Relaxed point defects in BaAl2Te4 (P4/nbm)

Each is one defect in a periodic cell, named by the atoms that it adds and removes. Nearby atoms may have rearranged, and its site needn't be the most stable one. Unless it was free, the lattice is the bulk crystal's, which may come from another functional.

Ba in place of one Te atom (Al16Ba9Te31, charge +4), relaxed in r2SCAN+rVV10:
56
Lattice="0 0 -13.4183 8.5506 8.5506 -6.7092 8.5506 -8.5506 -6.7092" pbc="T T T"
Te 16.455 0.624 -25.148
Al 14.995 2.028 -23.496
Te 12.034 4.779 -21.958
Te 12.181 -3.652 -21.807
Te 13.532 0.668 -21.804
Al 15.029 2.065 -20.133
Al 10.778 -2.244 -20.047
Ba 10.799 2.134 -20.016
Te 7.922 0.637 -18.477
Te 9.279 -3.635 -18.4
Te 12.186 -0.733 -18.433
Te 16.435 0.638 -18.402
Te 9.377 5.002 -18.436
Al 6.487 2.096 -16.875
Al 10.681 -2.113 -16.831
Te 7.995 -5.164 -15.168
Te 4.996 0.697 -15.161
Te 7.898 3.63 -15.225
Te 12.079 -3.543 -15.068
Te 9.287 -0.698 -15.069
Te 13.646 0.607 -15.142
Al 5.831 2.797 -14
Ba 6.323 -2.474 -13.936
Ba 10.952 2.259 -13.746
Al 2.242 -2.22 -13.507
Ba 6.537 6.522 -13.477
Ba 2.039 2.028 -13.448
Al 10.627 -2.036 -13.263
Ba 10.618 -6.452 -13.185
Te 3.801 -0.758 -11.852
Te 9.283 4.844 -11.853
Te 5.08 -4.982 -11.757
Te 4.873 3.651 -11.777
Te 9.078 -3.379 -11.662
Te 12.118 -0.613 -11.699
Te 13.575 3.481 -11.731
Ba 7.272 0.62 -10.798
Al 6.474 -6.424 -10.067
Al 2.274 -2.074 -10.115
Al 10.766 -2.147 -10.064
Al 10.65 6.311 -10.15
Al 5.289 3.222 -9.236
Te 3.76 -3.489 -8.494
Te 7.769 3.512 -8.514
Te 7.893 -4.986 -8.402
Te 0.828 -0.679 -8.431
Te 4.815 0.798 -8.357
Te 9.297 7.752 -8.43
Te 9.341 -0.752 -8.34
Al 2.217 -2.182 -6.774
Al 6.488 -6.476 -6.722
Al 6.455 2.084 -6.658
Ba 6.438 -2.255 -6.583
Ba 6.52 6.428 -6.628
Te 3.601 -0.781 -5.012
Te 5.015 3.571 -5.027

Ba in place of one Te atom (Al16Ba9Te31, charge -2), relaxed in r2SCAN+rVV10:
56
Lattice="0 0 -13.4183 8.5506 8.5506 -6.7092 8.5506 -8.5506 -6.7092" pbc="T T T"
Te 16.388 0.689 -25.208
Al 14.877 2.043 -23.539
Te 13.452 0.652 -21.809
Te 11.989 4.865 -21.844
Te 12.172 -3.635 -21.712
Al 14.938 2.105 -20.183
Al 10.728 -2.181 -20.053
Al 10.665 6.401 -20.123
Ba 10.593 2.165 -19.974
Te 9.234 -3.583 -18.371
Te 12.134 -0.689 -18.387
Te 9.235 5.051 -18.361
Te 7.74 0.815 -18.321
Al 10.666 -2.113 -16.75
Al 6.305 2.246 -16.666
Te 7.813 -5.075 -15.22
Te 12.13 -3.573 -15.156
Te 13.622 0.749 -15.215
Te 9.185 -0.647 -15.117
Te 4.886 0.755 -15.087
Te 7.816 3.64 -15.091
Ba 6.288 -2.208 -13.852
Ba 10.758 2.248 -13.82
Al 10.687 -2.144 -13.493
Ba 10.685 -6.387 -13.419
Ba 14.922 -2.115 -13.421
Ba 2.219 2.15 -13.336
Ba 6.396 6.327 -13.343
Al 6.672 1.849 -13.166
Te 9.098 -3.6 -11.963
Te 12.118 -0.53 -11.984
Te 7.87 -7.842 -11.795
Te 5.015 -4.936 -11.791
Te 3.67 -0.742 -11.782
Te 13.489 3.54 -11.784
Te 9.28 4.894 -11.776
Te 5.025 3.532 -11.698
Ba 8.695 -0.203 -11.254
Al 6.511 -6.327 -10.125
Al 2.175 -2.058 -10.068
Al 6.583 2.001 -10.126
Al 10.61 6.385 -10.068
Al 10.737 -2.183 -9.987
Te 7.905 -4.897 -8.407
Te 3.681 -3.445 -8.432
Te 0.702 -0.688 -8.385
Te 9.237 7.858 -8.379
Te 4.917 0.739 -8.272
Te 7.819 3.661 -8.27
Te 9.159 -0.602 -7.998
Al 6.446 -6.376 -6.766
Al 2.148 -2.122 -6.709
Al 6.347 2.215 -6.662
Ba 6.385 -2.033 -6.565
Te 3.506 -0.691 -4.969
Te 4.886 3.672 -4.966

Ba in place of one Te atom (Al16Ba9Te31, charge +3, atomic moments summing to 0.4 μB), relaxed in r2SCAN+rVV10:
56
Lattice="0 0 -13.4183 8.5506 8.5506 -6.7092 8.5506 -8.5506 -6.7092" pbc="T T T"
Al 14.963 2.066 -23.5
Te 12.156 -3.603 -21.891
Te 12.021 4.802 -21.905
Te 13.515 0.667 -21.817
Al 10.719 6.356 -20.195
Al 10.813 -2.27 -20.073
Al 15.002 2.066 -20.147
Ba 10.785 2.113 -19.968
Te 16.432 0.628 -18.456
Te 7.863 0.683 -18.49
Te 7.936 -7.844 -18.434
Te 9.318 -3.677 -18.43
Te 12.217 -0.771 -18.44
Te 9.309 4.986 -18.425
Al 10.678 -2.135 -16.852
Al 6.405 2.112 -16.846
Te 7.909 -5.082 -15.157
Te 4.965 0.633 -15.225
Te 7.882 3.565 -15.243
Te 12.086 -3.517 -15.078
Te 9.242 -0.729 -15.137
Te 13.658 0.608 -15.145
Ba 10.893 2.225 -13.892
Ba 6.309 -2.325 -13.757
Al 6.503 2.016 -13.643
Ba 2.141 2.047 -13.54
Al 10.742 6.336 -13.495
Ba 6.494 6.412 -13.513
Al 10.549 -2.035 -13.293
Ba 14.965 -2.026 -13.184
Te 3.697 -0.736 -11.864
Te 5.065 3.507 -11.91
Te 13.515 3.474 -11.76
Te 9.288 4.791 -11.84
Te 5.063 -5.006 -11.739
Te 9.1 -3.478 -11.698
Te 11.899 -0.502 -11.69
Ba 7.897 1.147 -10.619
Al 6.501 -6.448 -10.084
Al 2.232 -2.082 -10.141
Al 10.625 6.298 -10.122
Al 10.66 -2.156 -10.038
Al 5.303 3.282 -9.347
Te 3.758 -3.464 -8.514
Te 4.953 0.833 -8.47
Te 7.888 -4.985 -8.412
Te 0.773 -0.73 -8.432
Te 7.702 3.777 -8.354
Te 9.23 7.75 -8.44
Te 9.278 -0.785 -8.251
Al 6.48 -6.453 -6.725
Al 6.408 2.148 -6.659
Ba 6.424 -2.233 -6.564
Ba 2.08 2.068 -6.607
Te 3.546 -0.8 -5.031
Te 4.924 3.57 -5.019

Ba in place of one Te atom (Al16Ba9Te31, charge +1, atomic moments summing to 0.4 μB), relaxed in r2SCAN+rVV10:
56
Lattice="0 0 -13.4183 8.5506 8.5506 -6.7092 8.5506 -8.5506 -6.7092" pbc="T T T"
Al 14.957 2.084 -23.497
Te 12.148 -3.599 -21.926
Te 12.064 4.842 -21.878
Te 13.537 0.658 -21.803
Al 10.725 6.374 -20.183
Al 10.842 -2.3 -20.054
Al 14.994 2.089 -20.143
Ba 10.757 2.116 -19.983
Te 16.414 0.638 -18.461
Te 7.836 0.714 -18.522
Te 9.296 4.996 -18.45
Te 7.923 -7.832 -18.443
Te 9.369 -3.714 -18.414
Te 12.248 -0.813 -18.426
Al 10.718 -2.172 -16.777
Al 6.395 2.133 -16.833
Te 9.181 -0.665 -15.252
Te 4.975 0.621 -15.28
Te 7.908 3.573 -15.305
Te 7.883 -5.042 -15.146
Te 13.607 0.651 -15.135
Te 12.07 -3.487 -14.915
Ba 10.746 2.199 -13.83
Ba 6.35 -2.191 -13.731
Al 6.922 1.613 -13.666
Ba 2.241 2.066 -13.526
Ba 6.484 6.317 -13.505
Al 10.727 6.336 -13.48
Ba 10.641 -6.438 -13.332
Al 10.463 -1.926 -13.323
Ba 14.915 -2.042 -13.228
Te 5.273 3.289 -12.079
Te 3.682 -0.739 -11.822
Te 13.504 3.49 -11.757
Te 9.29 4.825 -11.802
Te 5.047 -4.986 -11.745
Te 9.026 -3.394 -11.661
Te 11.821 -0.41 -11.639
Ba 7.84 1.056 -10.566
Al 6.478 -6.433 -10.083
Al 2.214 -2.113 -10.122
Al 10.659 6.321 -10.108
Al 10.628 -2.116 -10.033
Al 5.245 3.314 -9.507
Te 3.714 -3.514 -8.488
Te 4.94 0.82 -8.458
Te 7.899 -5.001 -8.403
Te 0.751 -0.741 -8.424
Te 7.697 3.76 -8.386
Te 9.25 7.778 -8.434
Te 9.291 -0.795 -8.178
Al 6.461 -6.44 -6.723
Al 6.384 2.177 -6.704
Ba 6.416 -2.207 -6.572
Te 3.543 -0.78 -5.052
Te 4.924 3.584 -5.019

Ba in place of one Te atom (Al16Ba9Te31, charge -1, atomic moments summing to 0.4 μB), relaxed in r2SCAN+rVV10:
56
Lattice="0 0 -13.4183 8.5506 8.5506 -6.7092 8.5506 -8.5506 -6.7092" pbc="T T T"
Te 16.396 0.693 -25.173
Al 14.902 2.068 -23.508
Te 11.979 4.864 -21.86
Te 12.155 -3.607 -21.779
Te 13.473 0.673 -21.79
Al 14.948 2.113 -20.148
Al 10.658 6.398 -20.131
Al 10.748 -2.2 -20.039
Ba 10.599 2.16 -20.009
Te 9.231 -3.569 -18.366
Te 12.124 -0.684 -18.385
Te 7.775 0.783 -18.365
Te 9.247 5.034 -18.366
Al 10.664 -2.107 -16.733
Al 6.334 2.216 -16.702
Te 7.839 -5.052 -15.17
Te 13.599 0.723 -15.162
Te 12.127 -3.568 -15.132
Te 9.188 -0.648 -15.064
Te 4.88 0.762 -15.12
Te 7.807 3.637 -15.113
Ba 6.247 -2.198 -13.857
Ba 10.755 2.288 -13.816
Al 10.701 -2.158 -13.458
Ba 14.944 -2.13 -13.394
Ba 2.196 2.138 -13.363
Ba 6.412 6.351 -13.363
Al 6.616 1.893 -13.203
Te 7.869 -7.841 -11.761
Te 5.004 -4.948 -11.758
Te 9.166 -3.573 -11.814
Te 3.662 -0.735 -11.795
Te 12.094 -0.601 -11.824
Te 13.498 3.547 -11.755
Te 9.273 4.901 -11.782
Te 4.972 3.579 -11.747
Ba 8.626 -0.132 -11.367
Al 6.541 2.049 -10.166
Al 6.484 -6.353 -10.093
Al 2.17 -2.054 -10.077
Al 10.607 6.394 -10.078
Al 10.73 -2.183 -9.997
Te 7.882 -4.92 -8.386
Te 3.685 -3.441 -8.447
Te 0.705 -0.684 -8.384
Te 9.229 7.855 -8.385
Te 4.928 0.736 -8.306
Te 7.821 3.658 -8.3
Te 9.229 -0.678 -8.129
Al 6.44 -6.39 -6.73
Al 2.154 -2.121 -6.714
Ba 2.152 2.138 -6.692
Al 6.365 2.198 -6.692
Ba 6.389 -2.041 -6.599
Te 3.526 -0.702 -4.976
Te 4.912 3.642 -4.985

Al in place of one Te atom (Al17Ba8Te31, charge +1), relaxed in r2SCAN+rVV10:
56
Lattice="0 0 -13.4183 8.5506 8.5506 -6.7092 8.5506 -8.5506 -6.7092" pbc="T T T"
Al 14.988 2.083 -23.501
Te 12.099 4.874 -21.881
Te 12.084 -3.537 -21.846
Te 13.55 0.673 -21.816
Ba 10.709 -6.381 -20.135
Al 10.679 -2.101 -20.133
Ba 10.744 2.121 -20.042
Te 7.906 -7.849 -18.467
Te 9.276 -3.552 -18.421
Te 12.196 -0.746 -18.448
Te 16.386 0.646 -18.441
Te 7.873 0.717 -18.431
Te 9.383 5.084 -18.406
Al 10.725 -2.124 -16.767
Al 6.4 2.15 -16.828
Te 4.786 0.682 -15.376
Te 7.93 -5.067 -15.152
Te 12.115 -3.567 -15.08
Te 9.289 -0.63 -15.131
Te 13.579 0.722 -15.13
Te 7.901 3.47 -15.133
Ba 6.415 -2.206 -13.86
Al 6.392 1.865 -13.721
Al 2.271 -2.146 -13.458
Ba 10.791 2.158 -13.5
Ba 6.444 6.355 -13.478
Al 6.447 -6.442 -13.437
Al 10.685 -2.081 -13.427
Ba 14.993 -2.075 -13.405
Al 10.706 6.37 -13.433
Ba 10.62 -6.32 -13.177
Te 5.059 -4.933 -11.776
Te 5.151 3.309 -11.78
Te 9.249 4.905 -11.757
Te 9.107 -3.363 -11.738
Te 3.813 -0.682 -11.75
Te 12.103 -0.64 -11.735
Al 6.626 0.544 -11.548
Al 6.454 -6.386 -10.093
Al 10.651 -2.052 -10.059
Al 10.663 6.359 -10.09
Al 2.282 -2.075 -10.025
Al 6.275 2.132 -9.669
Te 7.896 -4.958 -8.426
Te 3.669 -3.569 -8.405
Te 0.781 -0.682 -8.397
Te 9.233 -0.623 -8.381
Te 7.873 3.603 -8.298
Te 4.769 0.781 -8.07
Al 6.474 -6.4 -6.731
Ba 6.438 -2.12 -6.677
Al 6.396 2.213 -6.579
Te 5.026 -4.991 -5.023
Te 3.555 -0.769 -5.019
Te 5.008 3.729 -4.939
Te 0.774 -0.718 -1.659

Al in place of one Te atom (Al17Ba8Te31, charge +3), relaxed in r2SCAN+rVV10:
56
Lattice="0 0 -13.4183 8.5506 8.5506 -6.7092 8.5506 -8.5506 -6.7092" pbc="T T T"
Al 15.008 2.077 -23.513
Te 12.081 -3.522 -21.909
Te 13.537 0.678 -21.852
Te 12.099 4.878 -21.901
Al 10.677 -2.13 -20.19
Al 15.003 2.079 -20.165
Al 10.711 6.342 -20.188
Ba 10.763 2.133 -20.103
Te 7.925 -7.869 -18.468
Te 9.258 -3.585 -18.51
Te 12.132 -0.706 -18.523
Te 7.925 0.633 -18.471
Te 16.423 0.634 -18.465
Te 13.572 3.516 -18.463
Te 9.278 4.924 -18.443
Al 10.637 -2.083 -16.899
Al 15.01 2.086 -16.802
Al 6.519 2.043 -16.713
Te 7.93 -5.063 -15.157
Te 12.078 -3.521 -15.138
Te 9.283 -0.738 -15.087
Te 13.613 0.615 -15.142
Te 7.918 3.435 -14.964
Te 5.145 0.665 -14.928
Ba 6.389 -2.317 -13.58
Ba 2.119 2.053 -13.562
Ba 10.877 2.155 -13.584
Ba 6.488 6.443 -13.546
Al 10.623 -2.083 -13.299
Al 6.55 2.044 -13.135
Te 4.878 3.669 -11.898
Te 3.632 -0.751 -11.831
Te 12.123 -0.649 -11.751
Te 9.293 4.916 -11.811
Te 9.189 -3.569 -11.732
Te 13.577 3.52 -11.748
Al 7.323 1.226 -10.354
Al 2.196 -2.145 -10.13
Al 10.657 -2.1 -10.134
Al 10.698 6.36 -10.131
Al 5.242 3.3 -9.395
Te 9.137 -0.593 -8.6
Te 5.073 0.76 -8.647
Te 7.777 3.472 -8.644
Te 3.672 -3.553 -8.483
Te 7.87 -4.994 -8.446
Te 0.793 -0.703 -8.449
Te 9.245 7.751 -8.448
Al 2.2 -2.172 -6.774
Al 6.47 -6.455 -6.743
Ba 6.415 -2.227 -6.68
Al 6.497 2.036 -6.702
Ba 2.092 2.074 -6.596
Ba 6.476 6.456 -6.59
Te 3.623 -0.738 -5.058
Te 5.066 3.458 -5.028

Al in place of one Te atom (Al17Ba8Te31, charge +5), loosely relaxed in r2SCAN+rVV10:
56
Lattice="0 0 -13.4183 8.5506 8.5506 -6.7092 8.5506 -8.5506 -6.7092" pbc="T T T"
Al 14.999 2.067 -23.502
Te 12.095 -3.538 -21.86
Te 12.109 4.879 -21.949
Te 13.54 0.674 -21.837
Al 10.734 6.359 -20.248
Al 10.799 -2.252 -19.975
Ba 10.979 2.202 -19.984
Te 7.824 0.733 -18.748
Te 7.919 -7.863 -18.461
Te 16.42 0.64 -18.457
Te 9.31 4.953 -18.501
Te 9.298 -3.672 -18.408
Te 12.221 -0.738 -18.428
Al 6.385 2.164 -16.916
Al 10.742 -2.178 -16.844
Te 5 0.632 -15.289
Te 7.922 3.559 -15.31
Te 7.917 -5.049 -15.175
Te 12.217 -3.649 -15.165
Te 9.305 -0.763 -15.166
Te 13.601 0.627 -15.159
Al 6.14 2.424 -13.875
Ba 10.853 2.192 -13.665
Ba 6.37 -2.313 -13.648
Ba 2.028 2.022 -13.583
Ba 6.536 6.512 -13.564
Al 6.468 -6.448 -13.451
Al 10.647 -2.106 -13.383
Al 15 2.085 -13.45
Ba 10.561 -6.497 -13.341
Ba 15.053 -2.025 -13.328
Te 4.876 3.67 -12.022
Te 3.667 -0.713 -11.898
Te 9.265 4.879 -11.881
Te 9.191 -3.578 -11.796
Te 12.13 -0.649 -11.811
Te 5.111 -4.951 -11.734
Te 13.491 3.428 -11.729
Al 10.795 -2.241 -10.284
Al 2.236 -2.122 -10.191
Al 10.678 6.318 -10.191
Al 6.472 -6.454 -10.083
Al 5.385 3.151 -9.588
Te 3.684 -3.548 -8.534
Te 0.818 -0.689 -8.512
Te 5 0.746 -8.527
Te 7.797 3.532 -8.54
Te 9.231 7.721 -8.512
Te 7.871 -4.987 -8.434
Te 9.391 -0.854 -8.448
Al 7.63 0.907 -8.134
Al 2.189 -2.187 -6.831
Al 6.123 2.42 -6.595
Ba 6.355 -2.444 -6.546
Te 3.596 -0.757 -5.098
Te 4.815 3.731 -4.91

Al in place of one Te atom (Al17Ba8Te31, charge -1), relaxed in r2SCAN+rVV10:
56
Lattice="0 0 -13.4183 8.5506 8.5506 -6.7092 8.5506 -8.5506 -6.7092" pbc="T T T"
Al 14.972 2.127 -23.49
Te 12.068 -3.53 -21.863
Te 13.537 0.698 -21.813
Te 12.116 4.971 -21.806
Al 10.636 -2.098 -20.173
Ba 10.705 -6.38 -20.123
Ba 10.649 2.158 -20.132
Al 10.676 6.402 -20.103
Te 7.873 -7.841 -18.454
Te 9.213 -3.535 -18.466
Te 12.11 -0.686 -18.493
Te 16.404 0.693 -18.473
Te 7.832 0.724 -18.426
Te 9.259 4.977 -18.374
Al 10.675 -2.114 -16.805
Al 6.369 2.101 -16.709
Te 4.792 0.655 -15.205
Te 7.851 -4.964 -15.129
Te 12.109 -3.538 -15.126
Te 9.263 -0.656 -15.14
Te 13.604 0.683 -15.139
Te 9.219 7.81 -15.076
Te 7.776 3.382 -14.938
Ba 6.412 -2.025 -13.539
Ba 10.791 2.101 -13.514
Al 6.419 -6.405 -13.436
Ba 10.692 -6.383 -13.405
Al 10.691 -2.068 -13.446
Ba 6.387 6.288 -13.396
Al 10.67 6.359 -13.418
Al 6.314 1.721 -13.222
Te 5.006 -4.947 -11.751
Te 9.196 -3.452 -11.755
Te 12.205 -0.703 -11.764
Te 3.585 -0.695 -11.737
Te 4.924 3.515 -11.696
Te 9.269 4.891 -11.714
Al 8.233 0.807 -11.604
Al 6.446 -6.391 -10.099
Al 10.682 -2.045 -10.108
Al 6.517 2.044 -10.116
Al 10.662 6.386 -10.058
Al 2.15 -2.109 -10.048
Te 9.209 -0.617 -8.468
Te 7.863 -4.948 -8.425
Te 3.608 -3.555 -8.42
Te 9.241 7.829 -8.377
Te 4.943 0.738 -8.345
Te 7.808 3.632 -8.326
Al 6.452 -6.402 -6.73
Ba 6.401 -2.067 -6.724
Al 6.387 2.171 -6.685
Ba 6.426 6.382 -6.687
Te 5.004 -4.977 -5.035
Te 3.529 -0.735 -5.038
Te 4.959 3.582 -4.957

Al in place of one Te atom (Al17Ba8Te31, charge -3), loosely relaxed in r2SCAN+rVV10:
56
Lattice="0 0 -13.4183 8.5506 8.5506 -6.7092 8.5506 -8.5506 -6.7092" pbc="T T T"
Te 12.048 -3.503 -21.882
Te 13.517 0.706 -21.817
Al 10.619 -2.076 -20.176
Ba 10.606 2.168 -20.191
Al 14.947 2.145 -20.136
Te 7.857 -7.823 -18.461
Te 9.214 -3.55 -18.47
Te 12.103 -0.672 -18.485
Te 16.376 0.691 -18.465
Te 7.828 0.732 -18.448
Te 13.511 3.568 -18.434
Te 9.245 4.986 -18.424
Al 6.406 -6.408 -16.78
Al 10.652 -2.101 -16.807
Al 14.953 2.124 -16.777
Al 6.394 2.152 -16.716
Al 10.65 6.436 -16.75
Te 7.827 -4.964 -15.113
Te 3.585 -3.539 -15.087
Te 12.087 -3.536 -15.14
Te 9.213 -0.69 -15.122
Te 4.972 0.711 -15.1
Te 13.51 0.708 -15.102
Te 7.847 3.603 -15.15
Te 9.189 7.845 -15.076
Al 2.136 -2.112 -13.388
Al 10.634 -2.09 -13.43
Ba 10.531 2.111 -13.357
Al 14.949 2.147 -13.427
Ba 2.273 2.197 -13.406
Ba 6.347 6.265 -13.398
Ba 6.452 -1.975 -13.292
Al 6.725 1.812 -13.146
Te 9.278 -3.641 -11.763
Te 12.185 -0.734 -11.776
Te 3.545 -0.674 -11.688
Al 8.221 0.398 -11.653
Te 5.031 3.501 -11.696
Te 13.514 3.577 -11.734
Te 9.245 5.009 -11.694
Al 6.693 1.86 -10.314
Al 10.602 -2.052 -10.149
Te 9.172 -0.641 -8.474
Te 7.838 -4.976 -8.41
Te 3.544 -3.541 -8.379
Te 4.956 0.714 -8.368
Te 7.815 3.581 -8.394
Ba 2.19 2.125 -6.763
Al 2.116 -2.103 -6.672
Ba 6.381 -2.059 -6.742
Al 6.386 2.158 -6.742
Ba 6.418 6.356 -6.745
Te 3.566 -0.671 -4.992
Te 4.959 3.575 -5.007
Al 2.13 -2.104 -3.326
Te 0.7 -0.662 -1.651

Al in place of one Te atom (Al17Ba8Te31, charge +2, atomic moments summing to 0.4 μB), loosely relaxed in r2SCAN+rVV10:
56
Lattice="0 0 -13.4183 8.5506 8.5506 -6.7092 8.5506 -8.5506 -6.7092" pbc="T T T"
Al 15.003 2.085 -23.514
Te 12.11 -3.551 -21.918
Te 12.1 4.876 -21.886
Te 13.537 0.682 -21.849
Al 10.701 -2.156 -20.175
Al 15.002 2.085 -20.162
Al 10.714 6.349 -20.178
Ba 10.753 2.111 -20.098
Te 7.919 -7.865 -18.469
Te 9.269 -3.613 -18.483
Te 12.163 -0.724 -18.498
Te 16.421 0.636 -18.468
Te 7.887 0.667 -18.474
Te 9.285 4.934 -18.439
Al 10.666 -2.113 -16.895
Al 15.005 2.087 -16.805
Al 6.471 2.079 -16.724
Te 7.914 -5.05 -15.151
Te 12.094 -3.546 -15.139
Te 9.286 -0.746 -15.113
Te 13.598 0.631 -15.137
Te 5.09 0.673 -14.998
Te 7.893 3.471 -15.025
Ba 6.392 -2.263 -13.585
Ba 2.137 2.057 -13.553
Ba 10.816 2.162 -13.579
Ba 6.483 6.419 -13.548
Al 10.63 -2.085 -13.317
Al 6.587 1.983 -13.16
Te 4.879 3.671 -11.938
Te 5.024 -5.024 -11.757
Te 3.625 -0.735 -11.821
Te 13.569 3.522 -11.754
Te 9.285 4.923 -11.807
Te 9.193 -3.554 -11.733
Te 12.108 -0.647 -11.749
Al 7.435 1.128 -10.432
Al 2.202 -2.147 -10.121
Al 10.66 -2.103 -10.099
Al 10.701 6.356 -10.123
Al 5.281 3.261 -9.458
Te 5.028 0.785 -8.597
Te 7.756 3.521 -8.601
Te 3.675 -3.555 -8.468
Te 9.197 -0.647 -8.469
Te 7.871 -5 -8.447
Te 0.787 -0.71 -8.444
Te 9.254 7.759 -8.442
Al 2.198 -2.17 -6.763
Al 6.464 -6.452 -6.743
Ba 6.438 -2.211 -6.68
Al 6.46 2.08 -6.708
Ba 2.098 2.074 -6.614
Ba 6.476 6.452 -6.61
Te 3.62 -0.743 -5.049
Te 5.028 3.506 -5.026

Al in place of one Te atom (Al17Ba8Te31, charge +4, atomic moments summing to 0.5 μB), loosely relaxed in r2SCAN+rVV10:
56
Lattice="0 0 -13.4183 8.5506 8.5506 -6.7092 8.5506 -8.5506 -6.7092" pbc="T T T"
Al 14.99 2.081 -23.507
Te 12.137 4.904 -21.939
Te 12.269 -3.702 -21.79
Te 13.552 0.665 -21.843
Ba 10.908 2.157 -20.077
Al 10.863 -2.317 -20.004
Te 7.828 0.722 -18.763
Te 7.89 -7.88 -18.451
Te 9.316 4.943 -18.521
Te 9.28 -3.655 -18.425
Te 12.206 -0.728 -18.447
Al 10.713 -2.151 -16.855
Al 6.433 2.118 -16.923
Te 4.986 0.654 -15.27
Te 7.898 3.588 -15.298
Te 7.901 -5.035 -15.172
Te 12.18 -3.615 -15.174
Te 13.579 0.642 -15.159
Te 9.302 -0.766 -15.124
Al 5.812 2.754 -14.056
Ba 6.405 -2.246 -13.614
Ba 10.799 2.153 -13.622
Al 6.468 -6.454 -13.456
Al 2.188 -2.179 -13.53
Ba 2.004 1.978 -13.519
Al 14.999 2.079 -13.455
Al 10.73 6.365 -13.528
Ba 6.563 6.548 -13.497
Ba 10.577 -6.494 -13.358
Al 10.683 -2.138 -13.378
Ba 15.054 -2.026 -13.354
Te 3.661 -0.724 -11.868
Te 4.8 3.752 -11.917
Te 9.278 4.89 -11.85
Te 5.078 -4.97 -11.756
Te 9.25 -3.619 -11.774
Te 12.177 -0.7 -11.793
Te 13.513 3.464 -11.75
Te 7.885 -7.883 -11.737
Al 10.937 -2.373 -10.253
Al 2.21 -2.137 -10.186
Al 10.699 6.342 -10.182
Al 6.452 -6.449 -10.088
Al 5.384 3.145 -9.529
Te 3.649 -3.573 -8.525
Te 9.535 -0.988 -8.488
Te 0.797 -0.701 -8.505
Te 4.88 0.79 -8.483
Te 7.751 3.635 -8.506
Te 9.246 7.741 -8.507
Te 7.876 -5.007 -8.44
Al 7.661 0.866 -8.261
Ba 6.395 -2.366 -6.644
Al 6.154 2.378 -6.615
Te 3.608 -0.762 -5.109
Te 4.846 3.699 -4.916

Al in place of one Te atom (Al17Ba8Te31, charge -2, atomic moments summing to 0.2 μB), relaxed in r2SCAN+rVV10:
56
Lattice="0 0 -13.4183 8.5506 8.5506 -6.7092 8.5506 -8.5506 -6.7092" pbc="T T T"
Al 14.96 2.139 -23.49
Te 12.067 -3.515 -21.87
Te 13.519 0.71 -21.814
Al 10.637 -2.085 -20.168
Ba 10.635 2.157 -20.163
Te 7.859 -7.828 -18.46
Te 9.223 -3.552 -18.467
Te 12.109 -0.669 -18.481
Te 16.381 0.694 -18.464
Te 7.826 0.725 -18.444
Te 9.25 4.99 -18.41
Al 10.67 -2.111 -16.81
Al 6.389 2.145 -16.728
Te 7.835 -4.962 -15.119
Te 3.575 -3.554 -15.09
Te 12.095 -3.541 -15.135
Te 9.238 -0.685 -15.133
Te 4.937 0.713 -15.118
Te 13.523 0.714 -15.108
Te 7.828 3.573 -15.11
Te 12.11 4.98 -15.097
Te 9.212 7.832 -15.07
Al 6.404 -6.402 -13.429
Al 2.136 -2.125 -13.392
Al 10.652 -2.094 -13.429
Ba 6.469 -2.007 -13.384
Ba 10.575 2.079 -13.387
Ba 2.229 2.204 -13.407
Ba 6.358 6.297 -13.397
Al 10.671 6.405 -13.395
Al 6.616 1.886 -13.213
Te 9.269 -3.608 -11.754
Te 12.175 -0.718 -11.766
Te 4.977 -4.964 -11.736
Te 3.568 -0.691 -11.704
Te 4.996 3.53 -11.693
Te 13.514 3.571 -11.733
Te 9.242 4.974 -11.694
Al 8.135 0.449 -11.634
Al 6.604 1.933 -10.229
Al 6.411 -6.411 -10.075
Al 10.629 -2.064 -10.127
Al 2.125 -2.12 -10.038
Te 9.195 -0.64 -8.46
Te 7.851 -4.972 -8.411
Te 4.954 0.716 -8.369
Te 7.821 3.592 -8.385
Al 6.41 -6.399 -6.72
Ba 6.391 -2.077 -6.741
Ba 2.171 2.134 -6.74
Al 6.39 2.157 -6.731
Ba 6.417 6.384 -6.732
Te 3.558 -0.703 -5.014
Te 4.964 3.58 -5.006
Al 2.127 -2.124 -3.332
Te 0.705 -0.678 -1.656

Al in place of one Ba atom (Al17Ba7Te32, charge +2, atomic moments summing to 0.6 μB), relaxed in r2SCAN+rVV10:
56
Lattice="0 0 -13.4183 8.5506 8.5506 -6.7092 8.5506 -8.5506 -6.7092" pbc="T T T"
Te 16.154 0.503 -25.037
Te 12.121 -3.62 -21.841
Te 13.568 0.812 -21.79
Al 10.589 6.313 -20.176
Al 10.725 -2.16 -20.137
Ba 14.931 -2.157 -20.139
Ba 10.772 2.147 -20.024
Te 12.164 -0.696 -18.459
Te 9.325 -3.624 -18.448
Te 7.894 0.71 -18.433
Te 9.239 4.987 -18.39
Al 10.682 -2.116 -16.821
Al 6.37 -6.212 -16.704
Al 6.422 2.114 -16.739
Te 13.529 0.702 -15.16
Te 7.912 -4.875 -15.115
Te 12.089 -3.551 -15.147
Te 9.268 -0.656 -15.125
Te 4.924 0.752 -15.099
Te 7.837 3.608 -15.115
Te 3.659 -3.544 -15.047
Ba 10.704 2.222 -13.522
Al 6.521 -6.351 -13.392
Ba 14.832 -2.26 -13.427
Al 10.687 -2.07 -13.42
Ba 6.456 -2.03 -13.403
Al 0.946 0.94 -13.428
Al 14.873 2.039 -13.385
Al 6.371 2.16 -13.421
Te 3.077 -0.206 -12.039
Te 7.96 -7.888 -11.795
Te 12.128 -0.604 -11.765
Te 9.356 5.02 -11.753
Te 9.294 -3.517 -11.707
Te 7.874 0.773 -11.749
Te 4.95 3.591 -11.712
Te 5.233 -4.922 -11.573
Al 10.797 -2.108 -10.06
Al 2.013 -1.911 -10.123
Al 6.442 2.242 -10.078
Al 6.643 -6.536 -10.011
Te 3.617 -3.331 -8.566
Te 9.053 7.598 -8.522
Te 9.323 -0.674 -8.394
Te 5.03 0.74 -8.425
Te 7.933 3.58 -8.378
Te 0.658 -0.592 -8.342
Te 8.361 -5.483 -8.111
Ba 6.526 -2.098 -6.756
Al 2.196 -2.034 -6.747
Al 6.476 2.131 -6.716
Ba 2.202 2.201 -6.715
Te 5.01 -4.894 -5.099
Te 3.681 -0.648 -5.04
Te 4.996 3.536 -4.989
Al 2.345 -2.177 -3.439
